Relaxed structures from a DFT study of the gas-phase protolysis GaF3 + HI → GaF2I + HF

They can include metastable forms and fragments. Learned potentials proposed many of the starting structures.

The products' complex (3 F, 1 Ga, 1 H and 1 I atoms, singlet), relaxed in ωB97X-D3(BJ):
6
pbc="F F F"
Ga -0.175 -0.006 0.611
F 1.261 0.938 0.126
F -1.585 0.989 0.843
F -0.17 -0.118 -1.559
I 0.065 -2.242 1.501
H 0.604 0.438 -1.521

The reactants' complex (3 F, 1 Ga, 1 H and 1 I atoms, singlet), relaxed in ωB97X-D3(BJ):
6
pbc="F F F"
Ga -0.174 0.8 0.187
F 0.966 1.397 1.369
F 0.294 0.81 -1.503
F -1.873 0.927 0.577
I 0.194 -1.922 0.464
H 0.593 -2.012 -1.094
